Relaxed structures from a DFT study of interstitial S at the 1/2⟨111⟩ 71° mixed dislocation in Mo (Im-3m)

They can include metastable forms and reference structures, such as a clean host or a free molecule. Learned potentials proposed many of the starting structures, and made any amorphous part.

The defect in the dipole's cell (Mo609S), relaxed in PBEsol with the first 417 atoms held:
610
Lattice="37.2058 0 -0.4518 1.2365 31.0146 0.4354 0 0 8.1315" pbc="T T T"
Mo 36.503 13.11 -0.17
Mo 28.993 4.07 -0.117
Mo 36.82 4.25 -0.085
Mo 21.181 4.267 -0.144
Mo 25.13 6.333 -0.12
Mo 32.86 6.316 -0.112
Mo 17.371 6.608 -0.111
Mo 28.992 8.49 -0.117
Mo 36.648 8.634 -0.127
Mo 21.357 8.67 -0.1
Mo 32.789 10.741 -0.128
Mo 25.204 10.775 -0.101
Mo 28.992 12.929 -0.115
Mo 21.506 13.174 -0.055
Mo 13.905 9.036 0.001
Mo 17.725 11.089 -0.047
Mo 14.124 13.567 0.037
Mo 17.855 15.637 0.018
Mo 10.41 11.468 0.111
Mo 10.399 15.875 0.106
Mo 6.924 9.01 0.228
Mo 6.688 13.537 0.182
Mo 2.95 15.581 0.2
Mo 3.434 6.584 0.337
Mo 3.089 11.046 0.273
Mo 3.693 2.279 0.429
Mo 7.634 4.643 0.438
Mo 7.77 0.3 0.521
Mo 15.705 0.194 0.643
Mo 11.747 2.535 0.604
Mo 19.779 2.158 0.719
Mo 15.888 4.507 0.737
Mo 11.963 6.821 0.708
Mo 35.569 2.031 0.842
Mo 31.592 4.093 0.797
Mo 23.794 4.17 0.767
Mo 27.705 6.286 0.785
Mo 35.445 6.386 0.794
Mo 19.969 6.503 0.786
Mo 31.546 8.502 0.784
Mo 23.896 8.584 0.795
Mo 16.336 8.886 0.841
Mo 27.727 10.72 0.792
Mo 35.31 10.815 0.764
Mo 20.198 10.967 0.831
Mo 31.505 12.939 0.774
Mo 23.987 13.062 0.827
Mo 16.582 13.432 0.902
Mo 20.321 15.509 0.894
Mo 5.072 28.987 0.946
Mo 9.275 9.206 1.041
Mo 12.848 11.391 0.952
Mo 9.16 13.642 1.036
Mo 12.898 15.846 0.98
Mo 16.654 17.957 0.961
Mo 9.136 18.08 1.014
Mo 5.331 20.204 1.024
Mo 12.914 20.298 0.997
Mo 16.745 22.435 0.993
Mo 9.094 22.517 1.004
Mo 5.196 24.632 0.994
Mo 12.935 24.733 1.003
Mo 16.847 26.849 1.021
Mo 9.049 26.926 0.991
Mo 12.955 29.146 1.013
Mo 5.542 11.198 1.137
Mo 5.418 15.718 1.07
Mo 6.079 6.699 1.244
Mo 1.978 8.735 1.219
Mo 1.771 13.242 1.159
Mo 2.253 4.361 1.279
Mo 2.436 0.066 1.365
Mo 6.379 2.417 1.367
Mo 10.411 0.344 1.469
Mo 10.405 4.759 1.465
Mo 18.37 0.067 1.57
Mo 22.428 2.039 1.639
Mo 14.434 2.425 1.569
Mo 37.691 15.438 1.589
Mo 26.396 4.1 1.68
Mo 34.199 4.157 1.712
Mo 18.549 4.379 1.656
Mo 30.28 6.28 1.691
Mo 22.553 6.41 1.687
Mo 14.726 6.717 1.691
Mo 26.442 8.519 1.693
Mo 34.1 8.553 1.686
Mo 18.83 8.77 1.719
Mo 30.258 10.707 1.687
Mo 22.694 10.862 1.719
Mo 26.483 12.975 1.71
Mo 34.012 13.005 1.66
Mo 15.277 11.234 1.798
Mo 19.039 13.299 1.776
Mo 22.786 15.382 1.77
Mo 19.135 17.845 1.843
Mo 11.562 9.219 1.891
Mo 11.65 13.653 1.893
Mo 7.902 15.827 1.942
Mo 15.384 15.757 1.855
Mo 11.649 18.09 1.903
Mo 15.437 20.244 1.889
Mo 7.852 20.278 1.916
Mo 19.283 22.349 1.888
Mo 3.993 22.384 1.915
Mo 11.648 22.529 1.905
Mo 7.78 24.703 1.9
Mo 15.511 24.686 1.909
Mo 3.821 26.769 1.873
Mo 19.46 26.752 1.932
Mo 11.648 26.949 1.905
Mo 7.714 29.086 1.871
Mo 15.577 29.082 1.937
Mo 7.973 11.368 1.982
Mo 4.231 13.387 2.03
Mo 4.138 17.908 1.959
Mo 0.83 6.478 2.149
Mo 4.482 8.855 2.097
Mo 0.609 10.919 2.105
Mo 1.02 2.149 2.216
Mo 4.919 4.491 2.198
Mo 8.834 6.815 2.218
Mo 5.109 0.192 2.293
Mo 9.07 2.532 2.331
Mo 13.05 0.301 2.416
Mo 17.114 2.289 2.507
Mo 13.177 4.653 2.495
Mo 36.503 13.11 2.54
Mo 28.993 4.07 2.593
Mo 36.82 4.25 2.625
Mo 21.181 4.267 2.567
Mo 25.13 6.333 2.59
Mo 32.86 6.316 2.599
Mo 17.371 6.608 2.6
Mo 28.992 8.49 2.594
Mo 36.648 8.634 2.584
Mo 21.357 8.67 2.61
Mo 32.789 10.741 2.583
Mo 25.204 10.775 2.61
Mo 28.992 12.929 2.596
Mo 13.905 9.036 2.712
Mo 17.725 11.089 2.663
Mo 21.506 13.174 2.656
Mo 14.124 13.567 2.748
Mo 17.855 15.637 2.729
Mo 10.41 11.467 2.822
Mo 10.399 15.875 2.816
Mo 6.629 18.014 2.839
Mo 14.158 18.044 2.789
Mo 17.947 20.157 2.78
Mo 10.383 20.311 2.812
Mo 6.541 22.465 2.813
Mo 14.199 22.5 2.805
Mo 18.088 24.609 2.811
Mo 10.36 24.739 2.807
Mo 6.441 26.862 2.786
Mo 14.244 26.919 2.819
Mo 10.339 29.147 2.796
Mo 6.924 9.01 2.939
Mo 6.688 13.537 2.893
Mo 2.95 15.581 2.911
Mo 18.212 28.98 2.86
Mo 3.434 6.584 3.047
Mo 3.089 11.046 2.983
Mo 3.693 2.279 3.139
Mo 7.634 4.643 3.148
Mo 7.77 0.3 3.232
Mo 11.747 2.535 3.315
Mo 15.705 0.194 3.353
Mo 19.779 2.158 3.43
Mo 15.888 4.507 3.448
Mo 11.963 6.821 3.419
Mo 31.592 4.093 3.508
Mo 23.794 4.17 3.477
Mo 27.705 6.286 3.495
Mo 35.445 6.386 3.505
Mo 19.969 6.503 3.497
Mo 31.546 8.502 3.495
Mo 23.896 8.584 3.505
Mo 27.727 10.72 3.502
Mo 35.31 10.815 3.475
Mo 20.198 10.967 3.542
Mo 31.505 12.939 3.485
Mo 23.987 13.062 3.537
Mo 35.569 2.031 3.553
Mo 16.336 8.886 3.552
Mo 16.582 13.432 3.612
Mo 20.321 15.509 3.605
Mo 12.848 11.391 3.662
Mo 9.16 13.642 3.746
Mo 12.898 15.846 3.691
Mo 16.654 17.957 3.672
Mo 9.136 18.08 3.725
Mo 5.331 20.204 3.735
Mo 12.914 20.298 3.707
Mo 16.745 22.435 3.704
Mo 9.094 22.517 3.714
Mo 5.196 24.632 3.704
Mo 12.935 24.733 3.714
Mo 16.847 26.849 3.732
Mo 9.049 26.926 3.701
Mo 5.072 28.987 3.657
Mo 12.955 29.146 3.724
Mo 9.274 9.205 3.752
Mo 5.542 11.198 3.848
Mo 5.418 15.718 3.78
Mo 1.978 8.735 3.929
Mo 1.771 13.242 3.869
Mo 2.253 4.361 3.99
Mo 6.079 6.699 3.954
Mo 2.436 0.066 4.075
Mo 6.379 2.417 4.078
Mo 10.411 0.344 4.179
Mo 10.405 4.759 4.176
Mo 18.37 0.067 4.28
Mo 22.428 2.039 4.349
Mo 14.434 2.425 4.279
Mo 37.691 15.438 4.299
Mo 26.396 4.1 4.39
Mo 34.199 4.157 4.423
Mo 18.549 4.379 4.367
Mo 30.28 6.28 4.402
Mo 22.553 6.41 4.398
Mo 14.726 6.717 4.402
Mo 26.442 8.519 4.404
Mo 34.1 8.553 4.396
Mo 18.83 8.77 4.429
Mo 30.258 10.707 4.397
Mo 22.694 10.862 4.429
Mo 26.483 12.975 4.42
Mo 34.012 13.005 4.37
Mo 15.277 11.234 4.509
Mo 19.039 13.299 4.487
Mo 22.786 15.382 4.48
Mo 11.562 9.219 4.602
Mo 11.65 13.653 4.603
Mo 15.384 15.757 4.565
Mo 19.135 17.845 4.553
Mo 11.649 18.09 4.613
Mo 15.437 20.244 4.6
Mo 7.852 20.278 4.627
Mo 19.283 22.349 4.599
Mo 3.993 22.384 4.626
Mo 11.648 22.529 4.616
Mo 7.78 24.703 4.61
Mo 15.511 24.686 4.619
Mo 3.821 26.769 4.584
Mo 19.46 26.752 4.642
Mo 11.648 26.949 4.616
Mo 7.714 29.086 4.581
Mo 15.577 29.082 4.647
Mo 7.973 11.368 4.693
Mo 4.231 13.387 4.741
Mo 7.902 15.827 4.653
Mo 4.138 17.908 4.669
Mo 4.482 8.855 4.808
Mo 0.609 10.919 4.816
Mo 1.02 2.149 4.926
Mo 4.919 4.491 4.909
Mo 0.83 6.478 4.86
Mo 8.834 6.815 4.928
Mo 5.109 0.192 5.004
Mo 9.07 2.532 5.041
Mo 13.05 0.301 5.126
Mo 17.114 2.289 5.218
Mo 13.177 4.653 5.205
Mo 28.993 4.07 5.304
Mo 36.82 4.25 5.336
Mo 21.181 4.267 5.277
Mo 25.13 6.333 5.301
Mo 32.86 6.316 5.309
Mo 17.371 6.608 5.31
Mo 28.992 8.49 5.304
Mo 36.648 8.634 5.294
Mo 21.357 8.67 5.321
Mo 32.788 10.741 5.293
Mo 25.204 10.775 5.32
Mo 28.992 12.929 5.307
Mo 36.503 13.11 5.251
Mo 13.905 9.036 5.422
Mo 17.725 11.089 5.374
Mo 21.506 13.174 5.366
Mo 17.855 15.637 5.439
Mo 10.41 11.467 5.532
Mo 14.124 13.567 5.459
Mo 10.399 15.875 5.527
Mo 14.158 18.044 5.5
Mo 17.947 20.157 5.49
Mo 10.383 20.311 5.522
Mo 6.541 22.465 5.524
Mo 14.199 22.5 5.516
Mo 18.088 24.609 5.522
Mo 10.36 24.739 5.518
Mo 6.441 26.862 5.497
Mo 14.244 26.919 5.529
Mo 10.339 29.147 5.507
Mo 6.924 9.01 5.649
Mo 6.688 13.537 5.603
Mo 2.95 15.581 5.621
Mo 6.629 18.014 5.55
Mo 18.212 28.98 5.57
Mo 3.089 11.046 5.694
Mo 3.693 2.279 5.85
Mo 3.434 6.584 5.758
Mo 7.77 0.3 5.942
Mo 7.634 4.642 5.859
Mo 11.747 2.535 6.025
Mo 15.705 0.194 6.064
Mo 19.779 2.158 6.14
Mo 11.963 6.821 6.129
Mo 31.592 4.093 6.218
Mo 23.794 4.17 6.188
Mo 15.888 4.507 6.158
Mo 27.705 6.286 6.206
Mo 35.445 6.386 6.215
Mo 19.969 6.503 6.207
Mo 31.546 8.502 6.205
Mo 23.896 8.584 6.216
Mo 27.727 10.72 6.213
Mo 35.31 10.815 6.185
Mo 31.505 12.939 6.195
Mo 23.987 13.062 6.248
Mo 35.569 2.031 6.263
Mo 16.336 8.886 6.262
Mo 20.198 10.967 6.252
Mo 16.582 13.432 6.323
Mo 20.321 15.509 6.315
Mo 12.848 11.39 6.373
Mo 12.898 15.846 6.401
Mo 16.654 17.957 6.382
Mo 9.136 18.08 6.435
Mo 5.331 20.204 6.445
Mo 12.914 20.298 6.418
Mo 16.745 22.435 6.415
Mo 9.094 22.517 6.425
Mo 5.196 24.632 6.415
Mo 12.935 24.733 6.424
Mo 16.847 26.849 6.442
Mo 9.049 26.926 6.412
Mo 5.072 28.987 6.367
Mo 12.955 29.146 6.434
Mo 9.274 9.206 6.463
Mo 9.16 13.642 6.457
Mo 5.418 15.718 6.491
Mo 1.978 8.735 6.64
Mo 5.542 11.198 6.558
Mo 1.771 13.242 6.58
Mo 2.253 4.361 6.7
Mo 6.079 6.699 6.665
Mo 2.436 0.066 6.786
Mo 6.379 2.417 6.789
Mo 10.411 0.344 6.89
Mo 10.405 4.758 6.887
Mo 18.37 0.067 6.991
Mo 14.434 2.425 6.99
Mo 37.691 15.438 7.009
Mo 22.428 2.039 7.06
Mo 26.396 4.1 7.101
Mo 34.199 4.157 7.134
Mo 18.549 4.379 7.078
Mo 30.28 6.28 7.113
Mo 22.553 6.41 7.109
Mo 14.726 6.717 7.113
Mo 26.442 8.519 7.115
Mo 34.1 8.553 7.107
Mo 18.83 8.77 7.14
Mo 30.258 10.707 7.108
Mo 22.694 10.862 7.14
Mo 26.483 12.975 7.131
Mo 34.012 13.005 7.081
Mo 15.277 11.234 7.22
Mo 19.039 13.299 7.198
Mo 22.786 15.382 7.191
Mo 11.562 9.219 7.313
Mo 11.65 13.653 7.314
Mo 15.384 15.757 7.276
Mo 19.135 17.845 7.264
Mo 11.649 18.09 7.324
Mo 15.437 20.244 7.311
Mo 7.852 20.278 7.338
Mo 19.283 22.349 7.31
Mo 3.993 22.384 7.337
Mo 11.648 22.529 7.327
Mo 7.78 24.703 7.321
Mo 15.511 24.686 7.33
Mo 3.821 26.769 7.295
Mo 11.648 26.949 7.327
Mo 7.714 29.086 7.292
Mo 7.973 11.368 7.404
Mo 7.902 15.827 7.364
Mo 4.138 17.908 7.38
Mo 19.46 26.752 7.353
Mo 15.577 29.082 7.358
Mo 4.482 8.855 7.519
Mo 0.609 10.919 7.527
Mo 4.231 13.387 7.452
Mo 1.02 2.149 7.637
Mo 4.919 4.491 7.62
Mo 0.83 6.478 7.571
Mo 8.834 6.815 7.639
Mo 5.109 0.192 7.715
Mo 13.05 0.301 7.837
Mo 9.07 2.532 7.752
Mo 17.114 2.289 7.929
Mo 13.177 4.653 7.916
Mo 14.158 18.044 8.211
Mo 17.947 20.157 8.201
Mo 10.383 20.311 8.233
Mo 6.541 22.465 8.235
Mo 14.199 22.5 8.227
Mo 18.088 24.609 8.233
Mo 10.36 24.739 8.229
Mo 6.441 26.862 8.208
Mo 14.244 26.919 8.24
Mo 10.339 29.147 8.218
Mo 6.629 18.014 8.261
Mo 18.212 28.98 8.281
Mo 32.739 15.19 -0.154
Mo 25.066 1.939 -0.148
Mo 32.923 1.933 -0.082
Mo 25.255 15.258 -0.067
Mo 21.6 17.717 0.012
Mo 25.354 19.78 -0.006
Mo 21.793 22.242 0.074
Mo 25.844 24.305 0.097
Mo 22.075 26.65 0.136
Mo 26.193 28.607 0.226
Mo 22.266 30.957 0.219
Mo 30.261 26.27 0.295
Mo 30.231 30.669 0.323
Mo 34.28 28.623 0.416
Mo 38.21 30.958 0.424
Mo 34.675 24.319 0.5
Mo 35.111 19.809 0.643
Mo 35.222 15.299 0.718
Mo 31.393 21.808 0.725
Mo 27.686 1.872 0.775
Mo 27.743 15.168 0.808
Mo 31.484 17.375 0.753
Mo 27.783 19.62 0.841
Mo 24.056 17.58 0.887
Mo 20.435 20.047 0.96
Mo 24.27 22.126 0.954
Mo 1.475 22.277 1.016
Mo 28.461 24.153 1.028
Mo 20.66 24.516 1.009
Mo 1.203 26.667 0.958
Mo 1.667 17.771 1.082
Mo 24.717 26.528 1.056
Mo 20.853 28.867 1.071
Mo 24.931 30.833 1.146
Mo 28.891 28.467 1.189
Mo 33.078 26.428 1.317
Mo 32.871 30.719 1.264
Mo 37.256 24.437 1.44
Mo 36.965 28.755 1.357
Mo 37.565 19.962 1.511
Mo 33.779 21.971 1.533
Mo 33.955 17.479 1.603
Mo 30.3 1.87 1.703
Mo 30.242 15.143 1.682
Mo 26.514 17.442 1.749
Mo 30.233 19.54 1.67
Mo 22.904 19.922 1.839
Mo 26.679 21.965 1.798
Mo 23.232 24.413 1.907
Mo 27.403 26.387 2.016
Mo 23.511 28.742 1.996
Mo 27.594 30.715 2.085
Mo 31.573 28.48 2.165
Mo 35.535 30.834 2.205
Mo 32.352 24.147 2.268
Mo 35.767 26.545 2.291
Mo 36.201 22.152 2.392
Mo 36.413 17.625 2.469
Mo 32.673 19.648 2.517
Mo 25.065 1.939 2.562
Mo 32.924 1.934 2.628
Mo 32.739 15.191 2.557
Mo 25.256 15.258 2.644
Mo 28.99 17.36 2.605
Mo 29.019 21.73 2.621
S 30.15 23.817 2.631
Mo 21.6 17.716 2.723
Mo 25.345 19.772 2.705
Mo 2.425 28.876 2.735
Mo 2.833 20.094 2.845
Mo 21.792 22.244 2.787
Mo 25.811 24.299 2.814
Mo 2.622 24.541 2.797
Mo 22.075 26.648 2.847
Mo 26.19 28.612 2.931
Mo 22.266 30.958 2.929
Mo 30.221 26.219 3.021
Mo 30.231 30.665 3.03
Mo 34.275 28.613 3.131
Mo 38.21 30.958 3.134
Mo 34.72 24.314 3.268
Mo 35.222 15.299 3.43
Mo 35.113 19.812 3.358
Mo 31.399 21.791 3.438
Mo 27.686 1.873 3.485
Mo 27.743 15.169 3.519
Mo 31.482 17.375 3.462
Mo 24.056 17.579 3.598
Mo 27.774 19.6 3.552
Mo 20.436 20.047 3.67
Mo 24.271 22.125 3.669
Mo 1.478 22.276 3.729
Mo 20.656 24.515 3.719
Mo 1.202 26.667 3.669
Mo 1.667 17.771 3.792
Mo 24.716 26.525 3.774
Mo 20.853 28.866 3.781
Mo 28.261 24.176 3.931
Mo 28.893 28.48 3.896
Mo 24.932 30.833 3.856
Mo 32.869 30.715 3.975
Mo 33.052 26.391 4.06
Mo 36.964 28.752 4.068
Mo 37.562 19.965 4.225
Mo 37.252 24.439 4.162
Mo 33.954 17.481 4.317
Mo 33.763 22.005 4.251
Mo 30.3 1.871 4.413
Mo 30.242 15.143 4.394
Mo 30.223 19.541 4.389
Mo 26.514 17.441 4.466
Mo 26.691 21.951 4.515
Mo 22.903 19.921 4.551
Mo 23.23 24.413 4.623
Mo 27.392 26.425 4.749
Mo 23.51 28.746 4.704
Mo 27.591 30.72 4.795
Mo 31.567 28.468 4.869
Mo 35.535 30.832 4.915
Mo 35.757 26.548 5.015
Mo 36.191 22.157 5.108
Mo 31.933 24.187 5.052
Mo 36.413 17.627 5.179
Mo 32.673 19.655 5.217
Mo 25.067 1.938 5.272
Mo 32.923 1.933 5.338
Mo 32.738 15.191 5.267
Mo 28.992 17.36 5.318
Mo 29.058 21.781 5.333
Mo 25.256 15.258 5.354
Mo 21.6 17.715 5.433
Mo 25.348 19.774 5.422
Mo 2.424 28.876 5.444
Mo 21.794 22.244 5.497
Mo 2.617 24.541 5.507
Mo 2.833 20.094 5.555
Mo 25.807 24.298 5.561
Mo 22.074 26.648 5.559
Mo 26.188 28.614 5.649
Mo 22.266 30.958 5.64
Mo 30.221 26.241 5.74
Mo 30.23 30.669 5.739
Mo 34.274 28.614 5.836
Mo 38.21 30.958 5.845
Mo 34.602 24.328 5.959
Mo 35.222 15.3 6.14
Mo 35.105 19.817 6.069
Mo 31.369 21.815 6.145
Mo 27.687 1.872 6.197
Mo 27.743 15.167 6.23
Mo 31.482 17.377 6.175
Mo 24.058 17.583 6.309
Mo 27.785 19.626 6.262
Mo 20.436 20.047 6.38
Mo 24.279 22.125 6.381
Mo 1.477 22.276 6.441
Mo 20.66 24.516 6.428
Mo 1.203 26.669 6.382
Mo 1.666 17.773 6.503
Mo 28.629 24.202 6.517
Mo 24.712 26.535 6.482
Mo 20.855 28.867 6.491
Mo 28.895 28.478 6.613
Mo 24.932 30.832 6.569
Mo 32.868 30.716 6.685
Mo 33.049 26.401 6.767
Mo 36.964 28.755 6.778
Mo 37.563 19.964 6.932
Mo 37.247 24.439 6.861
Mo 33.952 17.479 7.024
Mo 33.736 22.015 6.955
Mo 30.3 1.871 7.124
Mo 30.242 15.144 7.104
Mo 30.231 19.546 7.095
Mo 26.516 17.446 7.173
Mo 26.716 21.988 7.23
Mo 22.902 19.921 7.262
Mo 23.23 24.416 7.336
Mo 27.425 26.379 7.431
Mo 23.511 28.745 7.418
Mo 27.593 30.715 7.507
Mo 31.568 28.479 7.578
Mo 35.537 30.834 7.625
Mo 31.883 24.22 7.663
Mo 35.759 26.548 7.711
Mo 36.188 22.157 7.807
Mo 36.412 17.629 7.889
Mo 32.668 19.662 7.935
Mo 28.99 17.361 8.026
Mo 29.076 21.778 8.021
Mo 2.62 24.541 8.218
Mo 2.424 28.877 8.156
Mo 2.834 20.095 8.266
